Relaxed structures from a DFT study of an adlayer of NH2 on Rh(211)

They can include metastable forms and reference structures, such as a clean host or a free molecule. Learned potentials proposed many of the starting structures, and made any amorphous part.

A slab (H32N16Rh72), relaxed in rev-vdW-DF2 with the first 36 atoms held:
120
Lattice="10.4379 0 0 -2.0876 10.227 0 0 0 25" pbc="T T F"
Rh 9.394 0.852 6
Rh 7.307 2.557 6
Rh 5.219 4.261 6
Rh 3.131 5.966 6
Rh 1.044 7.67 6
Rh -1.044 9.375 6
Rh 3.479 0 6.778
Rh 1.392 1.704 6.778
Rh -0.696 3.409 6.778
Rh 7.654 5.114 6.778
Rh 5.567 6.818 6.778
Rh 3.479 8.523 6.778
Rh 5.915 0.852 7.556
Rh 3.827 2.557 7.556
Rh 1.74 4.261 7.556
Rh -0.348 5.966 7.556
Rh 8.002 7.67 7.556
Rh 5.915 9.375 7.556
Rh 0 0 8.334
Rh 8.35 1.704 8.334
Rh 6.263 3.409 8.334
Rh 4.175 5.114 8.334
Rh 2.088 6.818 8.334
Rh 0 8.523 8.334
Rh 2.436 0.852 9.112
Rh 0.348 2.557 9.112
Rh 8.698 4.261 9.112
Rh 6.611 5.966 9.112
Rh 4.523 7.67 9.112
Rh 2.436 9.375 9.112
Rh 6.959 0 9.89
Rh 4.871 1.704 9.89
Rh 2.783 3.409 9.89
Rh 0.696 5.114 9.89
Rh -1.392 6.818 9.89
Rh 6.959 8.523 9.89
Rh 9.399 0.832 10.646
Rh 7.317 2.543 10.606
Rh 5.206 4.263 10.595
Rh 3.129 5.951 10.637
Rh 1.042 7.649 10.619
Rh -1.062 9.378 10.618
Rh 7.68 5.104 11.397
Rh 5.565 6.828 11.449
Rh 1.403 10.215 11.396
Rh 1.385 1.706 11.459
Rh -0.673 3.409 11.484
Rh 3.487 8.515 11.486
Rh 3.834 2.578 12.183
Rh 8.002 7.707 12.193
Rh 5.9 0.857 12.256
Rh 1.742 4.257 12.276
Rh -0.361 5.963 12.291
Rh 5.919 9.373 12.296
Rh 6.247 3.414 12.843
Rh 8.33 1.653 12.876
Rh 4.202 5.139 12.915
Rh 2.047 6.748 12.894
Rh -0.023 8.526 12.871
Rh 0.015 0.033 13.01
Rh 2.512 0.863 13.648
Rh 6.693 5.976 13.646
Rh 8.605 4.162 13.842
Rh 2.326 9.283 13.823
Rh 0.407 2.599 13.936
Rh 4.606 7.66 13.936
Rh 4.902 1.903 14.526
Rh -1.431 7.014 14.539
Rh 6.886 0.023 14.676
N 4.221 4.85 14.889
N 8.282 10.018 15.021
Rh 0.578 5.282 15.065
N 2.977 7.852 15.089
H 7.304 2.558 15.162
N 9.288 2.78 15.173
Rh 2.813 3.494 15.179
H 5.141 4.519 15.177
H 2.447 6.976 15.213
H 8.805 1.88 15.306
N 7.242 4.833 15.3
H 0.972 7.81 15.29
H -1.253 9.634 15.315
N 1.054 10.046 15.334
H 4.057 5.735 15.376
Rh 6.837 8.718 15.429
H 10.258 0.683 15.506
N 6.676 1.834 15.507
H 6.675 4.046 15.635
N 0.26 7.169 15.642
N 1.337 2.244 15.768
H 0.452 9.336 15.763
N 5.408 7.363 15.851
H 1.639 1.293 16.001
H 3.239 8.42 15.971
H 3.718 0.228 16.073
H 9.461 3.311 16.069
H 7.78 5.169 16.098
H 5.77 6.429 16.07
N 4.117 2.519 16.365
N 2.079 4.89 16.397
N 8.149 7.463 16.359
H 6.643 1.823 16.534
H 0.756 2.61 16.533
H 2.736 5.644 16.64
H 4.768 7.68 16.59
N 4.027 9.711 16.567
H 0.161 7.26 16.663
N -0.512 4.772 16.845
H 5.513 0.24 16.918
H 4.735 3.111 16.936
H 7.58 6.815 16.923
H 3.621 1.896 17.017
H 9.242 5.524 16.997
H 8.769 7.951 17.021
H 9.109 0.386 17.191
H 4.871 9.695 17.18
H 1.743 4.514 17.292
N 6.687 9.642 17.272
H 0.089 4.866 17.677
H 7.36 9.201 17.916

A slab (H36N18Rh72), relaxed in rev-vdW-DF2 with the first 36 atoms held:
126
Lattice="10.4379 0 0 -2.0876 10.227 0 0 0 25" pbc="T T F"
Rh 9.394 0.852 6
Rh 7.307 2.557 6
Rh 5.219 4.261 6
Rh 3.131 5.966 6
Rh 1.044 7.67 6
Rh -1.044 9.375 6
Rh 3.479 0 6.778
Rh 1.392 1.704 6.778
Rh -0.696 3.409 6.778
Rh 7.654 5.114 6.778
Rh 5.567 6.818 6.778
Rh 3.479 8.523 6.778
Rh 5.915 0.852 7.556
Rh 3.827 2.557 7.556
Rh 1.74 4.261 7.556
Rh -0.348 5.966 7.556
Rh 8.002 7.67 7.556
Rh 5.915 9.375 7.556
Rh 0 0 8.334
Rh 8.35 1.704 8.334
Rh 6.263 3.409 8.334
Rh 4.175 5.114 8.334
Rh 2.088 6.818 8.334
Rh 0 8.523 8.334
Rh 2.436 0.852 9.112
Rh 0.348 2.557 9.112
Rh 8.698 4.261 9.112
Rh 6.611 5.966 9.112
Rh 4.523 7.67 9.112
Rh 2.436 9.375 9.112
Rh 6.959 0 9.89
Rh 4.871 1.704 9.89
Rh 2.783 3.409 9.89
Rh 0.696 5.114 9.89
Rh -1.392 6.818 9.89
Rh 6.959 8.523 9.89
Rh 9.393 0.849 10.602
Rh 7.305 2.553 10.602
Rh 5.217 4.258 10.602
Rh 3.13 5.962 10.602
Rh 1.042 7.667 10.602
Rh -1.046 9.371 10.602
Rh 3.488 0.015 11.469
Rh 1.401 1.72 11.469
Rh -0.687 3.424 11.469
Rh 7.664 5.129 11.469
Rh 5.576 6.833 11.469
Rh 3.488 8.538 11.469
Rh 5.921 0.849 12.244
Rh 3.833 2.553 12.244
Rh 1.746 4.258 12.244
Rh -0.342 5.962 12.244
Rh 8.009 7.667 12.244
Rh 5.921 9.371 12.244
Rh 8.344 1.69 12.845
Rh 6.256 3.395 12.845
Rh 4.169 5.099 12.844
Rh 2.081 6.804 12.845
Rh -0.006 8.508 12.845
Rh 8.344 10.213 12.845
Rh 2.406 0.862 13.892
Rh 0.319 2.567 13.892
Rh 8.669 4.271 13.892
Rh 6.581 5.976 13.892
Rh 4.494 7.68 13.891
Rh 2.406 9.385 13.892
Rh 7.072 0.073 14.783
Rh 4.984 1.777 14.783
Rh 2.897 3.482 14.783
Rh 0.809 5.186 14.783
Rh -1.278 6.891 14.783
Rh 7.072 8.595 14.783
H 9.445 0.895 14.902
H 7.356 2.6 14.901
H 5.269 4.304 14.902
H 3.181 6.009 14.902
H 1.094 7.713 14.901
H -0.994 9.418 14.902
N 1.096 1.396 15.332
N 9.446 3.1 15.332
N 7.358 4.805 15.332
N 5.271 6.509 15.332
N 3.183 8.214 15.332
N 1.095 9.918 15.332
N 8.913 0.206 15.455
N 6.825 1.911 15.455
N 4.738 3.615 15.455
N 2.65 5.32 15.455
N 0.563 7.024 15.455
N -1.525 8.729 15.455
H 0.508 0.638 15.681
H 8.858 2.342 15.68
H 6.771 4.047 15.681
H 4.683 5.751 15.681
H 2.596 7.456 15.68
H 0.508 9.16 15.68
H 3.541 0.245 16.145
H 1.454 1.95 16.145
H -0.634 3.654 16.145
H 7.716 5.359 16.145
H 5.628 7.063 16.145
H 3.541 8.767 16.145
H 8.99 0.336 16.475
H 6.901 2.042 16.475
H 4.814 3.746 16.475
H 2.727 5.45 16.475
H 0.639 7.155 16.475
H -1.45 8.86 16.475
N 4.644 1.262 16.81
N 2.557 2.967 16.81
N 0.469 4.671 16.81
N 8.819 6.376 16.81
N 6.732 8.08 16.809
N 4.644 9.784 16.81
H 5.26 0.446 16.988
H 3.172 2.151 16.988
H 1.085 3.855 16.988
H -1.003 5.56 16.988
H 7.347 7.264 16.988
H 5.26 8.969 16.988
H 7.082 0.294 17.442
H 4.994 1.998 17.442
H 2.907 3.703 17.442
H 0.819 5.407 17.442
H -1.269 7.112 17.442
H 7.082 8.816 17.442

A slab (H36N18Rh72), relaxed in rev-vdW-DF2 with the first 36 atoms held:
126
Lattice="10.4379 0 0 -2.0876 10.227 0 0 0 25" pbc="T T F"
Rh 9.394 0.852 6
Rh 7.307 2.557 6
Rh 5.219 4.261 6
Rh 3.131 5.966 6
Rh 1.044 7.67 6
Rh -1.044 9.375 6
Rh 3.479 0 6.778
Rh 1.392 1.704 6.778
Rh -0.696 3.409 6.778
Rh 7.654 5.114 6.778
Rh 5.567 6.818 6.778
Rh 3.479 8.523 6.778
Rh 5.915 0.852 7.556
Rh 3.827 2.557 7.556
Rh 1.74 4.261 7.556
Rh -0.348 5.966 7.556
Rh 8.002 7.67 7.556
Rh 5.915 9.375 7.556
Rh 0 0 8.334
Rh 8.35 1.704 8.334
Rh 6.263 3.409 8.334
Rh 4.175 5.114 8.334
Rh 2.088 6.818 8.334
Rh 0 8.523 8.334
Rh 2.436 0.852 9.112
Rh 0.348 2.557 9.112
Rh 8.698 4.261 9.112
Rh 6.611 5.966 9.112
Rh 4.523 7.67 9.112
Rh 2.436 9.375 9.112
Rh 6.959 0 9.89
Rh 4.871 1.704 9.89
Rh 2.783 3.409 9.89
Rh 0.696 5.114 9.89
Rh -1.392 6.818 9.89
Rh 6.959 8.523 9.89
Rh 9.376 0.854 10.632
Rh 7.282 2.542 10.643
Rh 5.216 4.261 10.621
Rh 3.107 5.949 10.634
Rh 1.007 7.657 10.646
Rh -1.062 9.364 10.662
Rh -0.691 3.432 11.434
Rh 7.632 5.103 11.416
Rh 5.549 6.82 11.404
Rh 3.446 8.534 11.422
Rh 1.384 10.198 11.377
Rh 1.389 1.704 11.468
Rh 5.843 0.851 12.24
Rh 3.835 2.651 12.171
Rh -0.366 5.981 12.235
Rh 5.902 9.357 12.213
Rh 7.995 7.66 12.265
Rh 1.697 4.257 12.364
Rh 8.412 1.779 12.895
Rh 4.155 5.085 12.924
Rh 2.065 6.846 12.907
Rh 8.306 10.214 12.91
Rh 6.249 3.408 12.983
Rh 0.032 8.606 13.005
Rh 3.02 0.925 13.73
Rh 8.751 4.276 13.695
Rh 6.558 5.933 13.667
Rh 4.436 7.658 13.653
Rh 0.548 2.336 13.942
Rh 2.441 9.199 14.359
Rh 6.936 0.017 14.483
N 8.153 1.525 14.83
N 1.816 6.183 14.783
N 7.85 9.658 14.849
H 2.747 5.759 14.934
N 5.813 3.135 14.98
Rh 2.938 3.414 15.002
Rh 8.928 6.561 14.968
N -0.241 8.131 14.969
Rh 6.555 8.189 14.955
H 1.119 0.154 15.108
N 1.622 1.03 15.073
H 5.162 3.917 15.14
Rh 0.626 4.681 15.191
H 8.569 9.001 15.156
H 9.039 1.37 15.305
H 7.692 2.313 15.279
H 0.612 7.724 15.339
H 6.626 3.402 15.548
H 1.775 6.945 15.466
N 3.647 7.936 15.521
H 9.815 0.111 15.609
N 5.988 6.322 15.587
H -0.389 8.891 15.647
Rh 4.902 1.461 15.719
N 8.264 4.727 15.657
N -0.125 2.896 15.835
H 5.031 5.994 15.869
H 1.865 1.481 16.018
H 7.313 4.832 16.01
H 3.364 7.056 15.967
H 9.332 2.895 16.111
H 4.363 8.333 16.154
N 1.844 9.963 16.238
N 3.777 4.835 16.303
N 6.492 0.438 16.404
H 6.643 6.232 16.381
H 8.895 4.58 16.452
H 0.856 10.085 16.47
H 0.447 2.482 16.581
H 7.182 1.031 16.882
N 2.401 2.668 16.886
H 2.978 5.105 16.895
N 6.201 8.655 16.947
H 4.332 4.258 16.96
N 8.645 6.977 16.988
H 2.261 9.386 16.979
N 0.578 5.32 17.146
H 4.223 9.888 17.054
H -1.566 7.964 17.182
H 6.667 9.546 17.18
H 1.901 3.438 17.34
H 3.279 2.579 17.423
H 1.275 6.043 17.371
H -0.994 6.442 17.383
H 6.756 7.947 17.456
N 5.086 2.4 17.563
H 6.002 2.874 17.608
H 0.706 4.586 17.852
H 5.156 1.669 18.285

A slab (H36N18Rh72), relaxed in rev-vdW-DF2 with the first 36 atoms held:
126
Lattice="10.4379 0 0 -2.0876 10.227 0 0 0 25" pbc="T T F"
Rh 9.394 0.852 6
Rh 7.307 2.557 6
Rh 5.219 4.261 6
Rh 3.131 5.966 6
Rh 1.044 7.67 6
Rh -1.044 9.375 6
Rh 3.479 0 6.778
Rh 1.392 1.704 6.778
Rh -0.696 3.409 6.778
Rh 7.654 5.114 6.778
Rh 5.567 6.818 6.778
Rh 3.479 8.523 6.778
Rh 5.915 0.852 7.556
Rh 3.827 2.557 7.556
Rh 1.74 4.261 7.556
Rh -0.348 5.966 7.556
Rh 8.002 7.67 7.556
Rh 5.915 9.375 7.556
Rh 0 0 8.334
Rh 8.35 1.704 8.334
Rh 6.263 3.409 8.334
Rh 4.175 5.114 8.334
Rh 2.088 6.818 8.334
Rh 0 8.523 8.334
Rh 2.436 0.852 9.112
Rh 0.348 2.557 9.112
Rh 8.698 4.261 9.112
Rh 6.611 5.966 9.112
Rh 4.523 7.67 9.112
Rh 2.436 9.375 9.112
Rh 6.959 0 9.89
Rh 4.871 1.704 9.89
Rh 2.783 3.409 9.89
Rh 0.696 5.114 9.89
Rh -1.392 6.818 9.89
Rh 6.959 8.523 9.89
Rh 9.381 0.85 10.639
Rh 5.206 4.259 10.639
Rh 1.031 7.668 10.639
Rh 7.281 2.57 10.659
Rh 3.106 5.979 10.659
Rh -1.069 9.388 10.659
Rh 3.477 0.012 11.401
Rh 1.372 1.707 11.446
Rh -0.698 3.421 11.401
Rh 7.634 5.116 11.446
Rh 5.565 6.83 11.401
Rh 3.459 8.525 11.446
Rh 5.904 0.875 12.192
Rh 3.817 2.557 12.228
Rh 1.729 4.284 12.192
Rh -0.358 5.966 12.228
Rh 7.992 7.693 12.191
Rh 5.905 9.375 12.228
Rh 8.3 1.656 12.918
Rh 4.125 5.066 12.918
Rh -0.051 8.475 12.918
Rh 10.373 0.072 13.059
Rh 6.197 3.481 13.059
Rh 2.022 6.89 13.059
Rh 0.467 2.652 13.699
Rh 6.73 6.061 13.699
Rh 2.555 9.47 13.699
Rh 2.432 0.761 13.833
Rh 8.695 4.17 13.833
Rh 4.52 7.579 13.833
N 8.264 2.42 14.719
Rh 2.934 3.195 14.694
N 4.089 5.83 14.719
Rh -1.241 6.604 14.694
N -0.087 9.239 14.719
Rh 5.022 10.013 14.694
Rh 5.141 1.547 15.04
Rh 0.966 4.956 15.04
Rh 7.228 8.365 15.04
N 10.003 0.027 15.052
H 7.348 2.241 15.134
N 5.828 3.436 15.051
H 3.173 5.651 15.134
N 1.653 6.845 15.051
H -1.002 9.06 15.135
H 8.966 2.068 15.364
H 4.791 5.477 15.364
H 0.616 8.886 15.363
H 9.223 0.512 15.547
H 5.048 3.921 15.546
H 0.873 7.33 15.547
H 0.408 0.211 15.607
H 6.67 3.62 15.607
H 2.495 7.029 15.607
N 0.272 3.133 15.68
N 6.534 6.542 15.68
N 2.359 9.951 15.681
N 2.428 1.562 15.762
N 8.691 4.971 15.762
N 4.516 8.38 15.762
H 1.505 1.453 16.186
H -0.628 3.245 16.153
H 7.767 4.863 16.186
H 5.635 6.654 16.153
H 3.592 8.272 16.186
H 1.46 10.063 16.153
H 0.954 2.874 16.392
H 7.217 6.283 16.392
H 3.042 9.692 16.392
N 7.762 0.623 16.511
H 3.162 1.45 16.492
N 3.586 4.032 16.511
H 9.425 4.859 16.492
N -0.589 7.442 16.511
H 5.249 8.268 16.492
H 7.158 1.384 16.832
H 2.982 4.793 16.832
H -1.193 8.202 16.832
N 4.955 1.773 17.118
N 0.779 5.182 17.118
N 7.042 8.591 17.118
H 3.548 3.303 17.233
H -0.628 6.713 17.233
H 5.635 10.121 17.233
H 5.409 2.644 17.419
H 1.233 6.053 17.418
H 7.497 9.462 17.419
H 5.457 1.022 17.607
H 1.281 4.432 17.607
H 7.544 7.84 17.607

A slab (H38N19Rh72), relaxed in rev-vdW-DF2 with the first 36 atoms held:
129
Lattice="10.4379 0 0 -2.0876 10.227 0 0 0 25" pbc="T T F"
Rh 9.394 0.852 6
Rh 7.307 2.557 6
Rh 5.219 4.261 6
Rh 3.131 5.966 6
Rh 1.044 7.67 6
Rh -1.044 9.375 6
Rh 3.479 0 6.778
Rh 1.392 1.704 6.778
Rh -0.696 3.409 6.778
Rh 7.654 5.114 6.778
Rh 5.567 6.818 6.778
Rh 3.479 8.523 6.778
Rh 5.915 0.852 7.556
Rh 3.827 2.557 7.556
Rh 1.74 4.261 7.556
Rh -0.348 5.966 7.556
Rh 8.002 7.67 7.556
Rh 5.915 9.375 7.556
Rh 0 0 8.334
Rh 8.35 1.704 8.334
Rh 6.263 3.409 8.334
Rh 4.175 5.114 8.334
Rh 2.088 6.818 8.334
Rh 0 8.523 8.334
Rh 2.436 0.852 9.112
Rh 0.348 2.557 9.112
Rh 8.698 4.261 9.112
Rh 6.611 5.966 9.112
Rh 4.523 7.67 9.112
Rh 2.436 9.375 9.112
Rh 6.959 0 9.89
Rh 4.871 1.704 9.89
Rh 2.783 3.409 9.89
Rh 0.696 5.114 9.89
Rh -1.392 6.818 9.89
Rh 6.959 8.523 9.89
Rh 9.387 0.855 10.642
Rh 7.272 2.554 10.648
Rh 5.206 4.253 10.65
Rh 3.116 5.944 10.635
Rh 1.006 7.672 10.642
Rh -1.062 9.36 10.672
Rh 1.373 1.731 11.445
Rh -0.699 3.442 11.432
Rh 7.63 5.119 11.417
Rh 5.541 6.828 11.399
Rh 3.444 8.526 11.391
Rh 1.402 10.208 11.457
Rh 3.821 2.545 12.116
Rh 5.901 0.843 12.246
Rh -0.355 5.975 12.201
Rh 5.914 9.377 12.21
Rh 1.717 4.245 12.343
Rh 7.984 7.673 12.292
Rh 8.411 1.815 12.887
Rh 2.046 6.826 12.869
Rh 0.002 0.039 12.952
Rh 6.253 3.402 13.028
Rh 4.114 5.071 12.965
Rh 0.019 8.533 13.024
Rh 6.518 5.919 13.64
Rh 4.428 7.691 13.612
Rh 2.53 0.84 13.707
Rh 8.779 4.34 13.709
Rh 0.521 2.647 14.179
H 4.097 2.816 14.263
Rh 2.484 9.407 14.289
Rh 7.106 0.072 14.534
N 8.305 1.622 14.841
N 3.754 2.008 14.843
N 1.659 6.486 14.807
N 7.797 9.686 14.832
Rh 6.587 8.151 14.916
Rh 8.91 6.714 15.006
N -0.29 8.341 15.033
N 5.997 3.104 15.097
H 2.593 6.122 15.053
H 9.26 1.587 15.219
Rh 2.652 4.018 15.25
H 1.626 7.433 15.188
H 7.815 2.365 15.328
H 5.263 3.785 15.349
H 8.538 9.17 15.31
N 1.392 1.187 15.36
N 3.661 8.111 15.424
H -0.437 9.305 15.353
H 9.485 0.132 15.488
Rh 0.475 5.058 15.517
N 5.909 6.33 15.533
H 6.821 3.498 15.558
N 8.221 4.879 15.62
H 0.671 0.559 15.704
H 3.163 2.272 15.651
H 0.42 8.017 15.691
H 4.919 6.114 15.838
Rh 5.277 1.324 15.872
H 7.244 4.986 15.879
H 3.217 7.334 15.929
N -0.155 3.207 16.101
H 4.381 8.459 16.072
H 1.773 1.688 16.201
N 2.002 9.957 16.277
H 9.314 3.008 16.362
H 6.505 6.21 16.365
H 3.119 0.006 16.458
H 8.756 4.685 16.472
N 3.755 5.215 16.53
N 6.886 0.398 16.601
H 0.468 2.801 16.812
N 6.301 8.502 16.949
H 7.626 0.983 17.011
H 4.402 4.598 17.049
N 8.686 7.057 17.038
H 2.285 9.268 16.981
N 2.359 3.05 17.115
H -1.592 8.062 17.203
H 6.831 9.35 17.208
H 4.774 9.772 17.18
H 3.082 5.479 17.262
N 0.724 5.805 17.373
H -0.886 6.617 17.419
H 6.857 7.75 17.392
H 3.318 2.906 17.499
H 1.508 6.456 17.5
N 5.123 2.435 17.62
H 6 2.966 17.726
H 1.942 3.75 17.737
H 0.785 5.114 18.128
H 5.153 1.765 18.4

A slab (H38N19Rh72), relaxed in rev-vdW-DF2 with the first 36 atoms held:
129
Lattice="10.4379 0 0 -2.0876 10.227 0 0 0 25" pbc="T T F"
Rh 9.394 0.852 6
Rh 7.307 2.557 6
Rh 5.219 4.261 6
Rh 3.131 5.966 6
Rh 1.044 7.67 6
Rh -1.044 9.375 6
Rh 3.479 0 6.778
Rh 1.392 1.704 6.778
Rh -0.696 3.409 6.778
Rh 7.654 5.114 6.778
Rh 5.567 6.818 6.778
Rh 3.479 8.523 6.778
Rh 5.915 0.852 7.556
Rh 3.827 2.557 7.556
Rh 1.74 4.261 7.556
Rh -0.348 5.966 7.556
Rh 8.002 7.67 7.556
Rh 5.915 9.375 7.556
Rh 0 0 8.334
Rh 8.35 1.704 8.334
Rh 6.263 3.409 8.334
Rh 4.175 5.114 8.334
Rh 2.088 6.818 8.334
Rh 0 8.523 8.334
Rh 2.436 0.852 9.112
Rh 0.348 2.557 9.112
Rh 8.698 4.261 9.112
Rh 6.611 5.966 9.112
Rh 4.523 7.67 9.112
Rh 2.436 9.375 9.112
Rh 6.959 0 9.89
Rh 4.871 1.704 9.89
Rh 2.783 3.409 9.89
Rh 0.696 5.114 9.89
Rh -1.392 6.818 9.89
Rh 6.959 8.523 9.89
Rh 9.375 0.863 10.61
Rh 1.018 7.661 10.637
Rh -1.052 9.378 10.605
Rh 7.283 2.548 10.668
Rh 5.207 4.26 10.66
Rh 3.101 5.945 10.666
Rh 1.378 1.745 11.407
Rh 7.633 5.114 11.434
Rh 5.535 6.83 11.405
Rh 3.449 8.522 11.424
Rh 1.42 10.205 11.429
Rh 9.731 3.434 11.474
Rh 3.824 2.549 12.12
Rh -0.37 5.966 12.228
Rh 7.985 7.682 12.224
Rh 5.92 9.376 12.214
Rh 5.907 0.846 12.259
Rh 1.723 4.254 12.362
Rh 10.43 0.024 12.827
Rh 8.411 1.767 12.944
Rh 2.018 6.848 12.936
Rh -0.037 8.539 12.917
Rh 6.241 3.407 13.019
Rh 4.115 5.093 12.984
Rh 2.496 0.815 13.632
Rh 6.55 6.024 13.658
Rh 4.483 7.68 13.665
Rh 8.694 4.353 13.776
Rh 0.425 2.564 14.043
Rh 2.407 9.369 14.178
H 4.023 2.788 14.316
Rh 5.011 10.164 14.561
N 1.354 6.594 14.844
N -0.85 8.369 14.758
H -1.658 9.006 14.761
N 8.502 1.262 14.855
N 3.669 1.95 14.853
N 6.061 2.908 15.044
Rh 2.605 4.059 15.136
N 1.216 1.032 15.167
H 2.253 6.272 15.22
Rh 8.751 6.613 15.228
H 9.286 0.755 15.304
H 1.076 7.466 15.297
H 7.01 3.1 15.365
H 5.492 3.671 15.437
Rh 0.353 4.972 15.405
N 3.523 8.09 15.371
H 0.507 0.347 15.538
H 8.153 1.963 15.513
N 5.855 6.25 15.495
Rh 6.514 8.148 15.514
H -0.244 8.707 15.518
H 3.026 2.182 15.627
Rh 5.202 1.204 15.812
N 8.123 4.744 15.825
H 4.842 5.967 15.792
H 2.941 7.388 15.826
N -0.171 3.104 15.943
H 1.6 1.506 16.017
H 7.148 4.589 16.073
H 4.115 8.466 16.116
H 9.307 2.861 16.176
H 6.462 5.901 16.244
N 1.849 9.872 16.169
H 0.88 10.178 16.305
N 3.732 5.174 16.449
N 7.659 9.605 16.405
N 6.809 0.291 16.599
H 0.458 2.681 16.637
H 8.685 4.441 16.626
H 8.355 8.985 16.895
H 2.06 9.156 16.872
H 7.51 0.918 17.016
N 2.294 2.978 16.954
H 4.226 4.492 17.051
H 3.154 5.704 17.114
N -1.455 7.274 17.146
H 4.716 9.677 17.208
H 7.126 10.069 17.152
H 3.236 2.871 17.38
N 0.659 5.562 17.355
H -0.518 6.907 17.413
N 5.722 8.039 17.419
N 5.044 2.381 17.54
H 1.776 3.583 17.6
H 5.445 7.074 17.64
H 5.985 2.769 17.706
H 1.612 5.351 17.668
H 8.316 6.787 17.761
H 0.071 4.974 17.963
H 6.478 8.257 18.082
H 4.922 1.726 18.325

A slab (H38N19Rh72), relaxed in rev-vdW-DF2 with the first 36 atoms held:
129
Lattice="10.4379 0 0 -2.0876 10.227 0 0 0 25" pbc="T T F"
Rh 9.394 0.852 6
Rh 7.307 2.557 6
Rh 5.219 4.261 6
Rh 3.131 5.966 6
Rh 1.044 7.67 6
Rh -1.044 9.375 6
Rh 3.479 0 6.778
Rh 1.392 1.704 6.778
Rh -0.696 3.409 6.778
Rh 7.654 5.114 6.778
Rh 5.567 6.818 6.778
Rh 3.479 8.523 6.778
Rh 5.915 0.852 7.556
Rh 3.827 2.557 7.556
Rh 1.74 4.261 7.556
Rh -0.348 5.966 7.556
Rh 8.002 7.67 7.556
Rh 5.915 9.375 7.556
Rh 0 0 8.334
Rh 8.35 1.704 8.334
Rh 6.263 3.409 8.334
Rh 4.175 5.114 8.334
Rh 2.088 6.818 8.334
Rh 0 8.523 8.334
Rh 2.436 0.852 9.112
Rh 0.348 2.557 9.112
Rh 8.698 4.261 9.112
Rh 6.611 5.966 9.112
Rh 4.523 7.67 9.112
Rh 2.436 9.375 9.112
Rh 6.959 0 9.89
Rh 4.871 1.704 9.89
Rh 2.783 3.409 9.89
Rh 0.696 5.114 9.89
Rh -1.392 6.818 9.89
Rh 6.959 8.523 9.89
Rh 5.226 4.251 10.638
Rh 3.115 5.969 10.607
Rh 9.397 0.831 10.661
Rh 7.28 2.553 10.679
Rh 1.044 7.665 10.676
Rh -1.046 9.342 10.701
Rh 1.363 1.725 11.447
Rh 9.699 3.421 11.379
Rh 7.641 5.104 11.444
Rh 5.552 6.858 11.403
Rh 3.433 8.528 11.456
Rh 1.389 10.2 11.49
Rh 3.822 2.528 12.128
Rh 1.705 4.255 12.118
Rh -0.345 5.984 12.185
Rh 5.921 9.367 12.203
Rh 5.903 0.859 12.255
Rh 8.005 7.664 12.3
Rh 4.17 5.073 12.834
Rh 8.393 1.754 12.924
Rh 0.036 0.047 13.028
Rh 2.092 6.691 13.018
Rh 6.241 3.406 13.068
Rh 0.063 8.518 13.104
Rh 6.514 5.944 13.636
Rh 4.503 7.698 13.675
Rh 2.389 1.027 13.752
Rh 0.327 2.838 13.752
H 8.555 4.002 13.851
Rh 2.434 9.388 14.088
H 3.958 3.067 14.246
H 2.639 4.514 14.247
Rh 7.106 0.005 14.536
N 9.305 4.276 14.525
Rh 8.937 6.333 14.558
N 2.37 5.398 14.728
N 8.243 1.606 14.91
N 3.497 2.371 14.878
N -0.075 7.722 14.991
Rh 6.866 8.175 14.982
N 8.169 9.722 14.979
N 5.977 3.271 15.221
H 7.654 2.312 15.349
H 2.729 2.916 15.34
H 3.188 5.642 15.312
N 3.373 8.012 15.32
H -1.35 9.4 15.28
H 9.158 1.579 15.416
H 8.977 3.94 15.438
H 5.256 3.973 15.435
H 0.721 7.169 15.357
N 6.116 6.341 15.557
H 10.002 0.245 15.659
H 6.793 3.695 15.691
H 2.679 7.34 15.672
H -0.321 8.304 15.807
H 2.881 0.093 15.937
Rh 5.058 1.458 15.853
Rh 0.865 1.928 16.035
H 5.18 6.219 15.974
N 1.791 10.043 15.953
Rh 1.042 4.475 16.056
H 3.907 8.377 16.114
H 6.867 5.969 16.19
N 6.628 0.354 16.516
N 8.605 5.975 16.587
H 1.922 9.293 16.646
H -1.069 5.363 16.91
H 7.402 0.843 16.982
N 6.607 8.569 16.984
N 1.333 6.207 17.081
H 8.762 6.856 17.097
H 4.392 9.751 17.104
N -0.076 3.291 17.289
H 9.334 3.307 17.318
N 4.166 4.873 17.292
H 7.29 9.279 17.29
Rh 3.029 3.18 17.444
H 5.151 4.646 17.501
H 2.281 6.227 17.471
H 6.853 7.721 17.51
H 2.439 0.545 17.816
N 1.907 1.419 17.752
N 4.721 2.143 17.79
H 0.687 6.335 17.869
H 5.519 2.701 18.12
H 3.928 5.507 18.071
H 0.284 3.288 18.257
H 4.651 1.329 18.413
H 1.385 1.533 18.628
N 2.205 3.762 19.182
H 2.206 4.793 19.202
H 2.855 3.498 19.937
